Relaxed structures: Mo4GaGeC2

In Mo4GaGeC2, every Ge atom was replaced by Si or Pb. Each began in the structure of Mo4GaGeC2, and the atoms and the lattice relaxed within its symmetry.

Mo4GaGeC2 (P-6m2), relaxed in r2SCAN-L (VASP):
{"group": "P-6m2", "cell": {"a": 3.12, "c": 12.748}, "sites": [["C", "2i", "2/3", "1/3", 0.2526], ["Ga", "1a", 0, 0, 0], ["Ge", "1d", "1/3", "2/3", 0.5], ["Mo", "2g", 0, 0, 0.3429], ["Mo", "2h", "1/3", "2/3", 0.1645]]}

Mo4GaSiC2 (P-6m2), relaxed in PBEsol (VASP):
{"group": "P-6m2", "cell": {"a": 3.059, "c": 12.673}, "sites": [["C", "2i", "2/3", "1/3", 0.256], ["Ga", "1a", 0, 0, 0], ["Mo", "2g", 0, 0, 0.3494], ["Mo", "2h", "1/3", "2/3", 0.1676], ["Si", "1d", "1/3", "2/3", 0.5]]}

Mo4GaSiC2 (P-6m2), relaxed in r2SCAN-L (VASP):
{"group": "P-6m2", "cell": {"a": 3.109, "c": 12.603}, "sites": [["C", "2i", "2/3", "1/3", 0.2566], ["Ga", "1a", 0, 0, 0], ["Mo", "2g", 0, 0, 0.3518], ["Mo", "2h", "1/3", "2/3", 0.1688], ["Si", "1d", "1/3", "2/3", 0.5]]}

Mo4GaPbC2 (P-6m2), relaxed in PBEsol (VASP):
{"group": "P-6m2", "cell": {"a": 3.135, "c": 13.232}, "sites": [["C", "2i", "2/3", "1/3", 0.2379], ["Ga", "1a", 0, 0, 0], ["Mo", "2g", 0, 0, 0.3185], ["Mo", "2h", "1/3", "2/3", 0.1526], ["Pb", "1d", "1/3", "2/3", 0.5]]}

Mo4GaPbC2 (P-6m2), relaxed in r2SCAN-L (VASP):
{"group": "P-6m2", "cell": {"a": 3.181, "c": 13.236}, "sites": [["C", "2i", "2/3", "1/3", 0.237], ["Ga", "1a", 0, 0, 0], ["Mo", "2g", 0, 0, 0.3166], ["Mo", "2h", "1/3", "2/3", 0.1506], ["Pb", "1d", "1/3", "2/3", 0.5]]}

Mo4GaPbC2 (P-6m2), held on the lattice of Mo4GaGeC2, relaxed in r2SCAN (VASP):
{"group": "P-6m2", "cell": {"a": 3.109, "c": 12.732}, "sites": [["C", "2i", "2/3", "1/3", 0.2375], ["Ga", "1a", 0, 0, 0], ["Mo", "2g", 0, 0, 0.3202], ["Mo", "2h", "1/3", "2/3", 0.1489], ["Pb", "1d", "1/3", "2/3", 0.5]]}

Mo4GaPbC2 (P-6m2), held on the lattice of Mo4GaGeC2, relaxed in PBEsol (VASP):
{"group": "P-6m2", "cell": {"a": 3.077, "c": 12.749}, "sites": [["C", "2i", "2/3", "1/3", 0.2378], ["Ga", "1a", 0, 0, 0], ["Mo", "2g", 0, 0, 0.3213], ["Mo", "2h", "1/3", "2/3", 0.1501], ["Pb", "1d", "1/3", "2/3", 0.5]]}

Mo4GaPbC2 (P-6m2), held on the lattice of Mo4GaGeC2, relaxed in r2SCAN-L (VASP):
{"group": "P-6m2", "cell": {"a": 3.12, "c": 12.748}, "sites": [["C", "2i", "2/3", "1/3", 0.2372], ["Ga", "1a", 0, 0, 0], ["Mo", "2g", 0, 0, 0.32], ["Mo", "2h", "1/3", "2/3", 0.1484], ["Pb", "1d", "1/3", "2/3", 0.5]]}
